Relaxed surfaces of Ag2MgSiTe4 (I-4)

Miller indices refer to the conventional cell with roughly a = 6.3 Å, c = 12.3 Å. A slab's termination, or an adsorbate's site, needn't be the most stable one. Unless it was free, the lattice is the bulk crystal's, which may come from another functional.

A (001) slab (6 Ag, 3 Mg, 3 Si and 12 Te atoms), relaxed in r2SCAN+rVV10 with the first 14 atoms held:
24
Lattice="6.346 0 0 0 6.346 0 0 0 32.7215" pbc="T T F"
Te 1.7 1.713 11.701
Te 4.646 4.633 11.701
Mg 3.173 0 13.307
Ag 0 3.173 13.307
Te 4.886 1.473 14.913
Te 1.46 4.873 14.913
Si 0 0 16.361
Ag 3.173 3.173 16.361
Te 1.473 1.46 17.808
Te 4.873 4.886 17.808
Ag 3.173 0 19.414
Mg 0 3.173 19.414
Te 4.633 1.7 21.02
Te 1.713 4.646 21.02
Te 4.518 1.657 8.626
Te 1.828 4.689 8.626
Mg 0 3.173 9.91
Ag 0 0 10.111
Si 3.173 3.173 10.128
Si 3.173 3.173 22.512
Ag 0 0 22.653
Te 2.006 1.516 23.991
Te 4.34 4.83 23.991
Ag 0 3.173 24.083
